Relaxed structures: I-42d CdSnP2(110) on Fddd Sc2Te3(001)

1 cell of CdSnP2(110) on 1 of Sc2Te3(001), with [1-1-1] along [110]; the film is strained by +1.1% and −1.2% in the plane and −0.1% along its normal. The learned potential PET-MAD placed the film on the substrate, for up to three pairs of terminations. DFT then relaxed up to 6 Å on each side of the interface, with the rest of the substrate held and the rest of the film rigid, and the same atoms of each slab alone.

The interface (11 Cd, 22 P, 16 Sc, 11 Sn and 24 Te atoms), relaxed in r2SCAN+rVV10:
84
Lattice="7.1562 0 0 2.3884 6.7459 0 0 0 60.48" pbc="T T F"
Te 2.53 1.778 7.23
Te 7.02 4.969 7.225
Sc 4.773 3.379 7.774
Sc 3.577 0.004 9.272
Sc 8.35 3.374 9.273
Te 6.024 1.582 9.48
Te 3.517 5.167 9.48
Te 2.397 1.708 11.396
Te 7.152 5.039 11.396
Sc 4.773 3.376 11.466
Te 5.963 1.687 13.474
Sc 1.194 3.373 13.502
Te 3.581 5.059 13.474
Sc 0 0 15.541
Te 2.404 1.661 15.531
Sc 4.772 3.373 15.522
Te 7.141 5.085 15.531
Te 5.965 1.685 17.588
Sc 1.194 3.373 17.56
Te 3.58 5.061 17.588
Sc 0 0 19.683
Te 2.386 1.688 19.655
Te 7.159 5.058 19.655
Sc 3.578 0 21.722
Te 5.947 1.712 21.712
Sc 1.194 3.373 21.703
Te 3.598 5.034 21.712
Sc 0 0 23.741
Te 2.387 1.686 23.77
Te 7.158 5.06 23.77
Sc 3.578 0.004 25.85
Te 5.956 1.694 25.799
Te 3.586 5.06 25.829
Sc 0.018 0.033 27.845
Te 7.185 5.022 27.846
Te 2.393 1.714 27.891
Sc 4.793 3.376 27.864
Te 5.935 1.669 29.836
Te 3.48 5.007 29.933
Sc 6.055 6.731 29.883
P 7.029 5.149 31.838
P 2.397 1.417 31.978
Cd 7.279 2.639 32.155
Sn 4.694 5.676 32.473
Cd 8.118 5.782 34.045
P 5.939 1.586 34.116
Sn 3.514 2.264 34.085
P 3.309 4.762 34.281
P 2.291 1.485 36.166
Sn 7.07 2.336 36.225
P 7.077 4.855 36.237
Cd 4.664 5.682 36.269
P 5.872 1.473 38.275
Cd 3.456 2.316 38.301
P 3.453 4.873 38.343
Sn 8.238 5.703 38.307
P 2.294 1.472 40.425
Cd 7.034 2.316 40.398
P 7.032 4.872 40.357
Sn 4.661 5.702 40.391
P 3.488 4.846 42.448
P 5.837 1.5 42.517
Sn 3.466 2.33 42.48
Cd 8.229 5.689 42.475
P 2.259 1.5 44.531
Sn 7.045 2.329 44.565
P 7.066 4.845 44.599
Cd 4.65 5.689 44.572
P 5.872 1.473 46.622
Cd 3.456 2.316 46.649
P 3.453 4.873 46.69
Sn 8.238 5.703 46.654
Cd 7.069 2.332 48.702
P 7.058 4.901 48.746
Sn 4.668 5.706 48.722
P 2.327 1.476 48.772
P 5.889 1.462 50.845
Sn 3.524 2.332 50.843
P 3.482 4.844 50.769
Cd 8.205 5.644 50.973
Sn 7.351 2.644 52.477
Cd 5.042 5.85 52.486
P 2.413 1.625 52.992
P 7.232 4.906 53.275

The strained slab of I-42d CdSnP2(110) alone (11 Cd, 22 P and 11 Sn atoms), relaxed in r2SCAN+rVV10:
44
Lattice="7.1562 0 0 2.3884 6.7459 0 0 0 35.84" pbc="T T F"
P 7.172 4.994 7.104
P 2.471 1.548 7.403
Cd 7.346 2.625 7.916
Sn 5.095 5.867 7.947
Cd 8.161 5.682 9.422
Sn 3.499 2.366 9.546
P 3.452 4.886 9.546
P 5.859 1.498 9.628
P 2.29 1.534 11.617
Sn 7.063 2.332 11.677
P 7.087 4.853 11.657
Cd 4.664 5.721 11.692
P 5.868 1.486 13.713
Cd 3.452 2.329 13.739
Sn 8.234 5.716 13.745
P 3.449 4.886 13.781
Cd 7.03 2.329 15.836
P 7.028 4.885 15.795
Sn 4.657 5.715 15.829
P 2.29 1.485 15.863
Sn 3.462 2.343 17.918
P 3.484 4.858 17.886
Cd 8.225 5.702 17.913
P 5.833 1.513 17.955
P 2.256 1.513 19.969
Sn 7.041 2.342 20.003
P 7.062 4.858 20.037
Cd 4.646 5.702 20.01
P 5.868 1.486 22.06
Cd 3.452 2.329 22.087
P 3.449 4.886 22.128
Sn 8.234 5.716 22.092
Cd 7.065 2.345 24.14
P 2.323 1.489 24.21
P 7.054 4.914 24.184
Sn 4.664 5.719 24.16
P 3.478 4.857 26.207
P 5.885 1.475 26.283
Sn 3.52 2.345 26.281
Cd 8.201 5.657 26.411
Sn 7.347 2.656 27.915
Cd 5.038 5.862 27.924
P 2.409 1.638 28.43
P 7.228 4.919 28.712
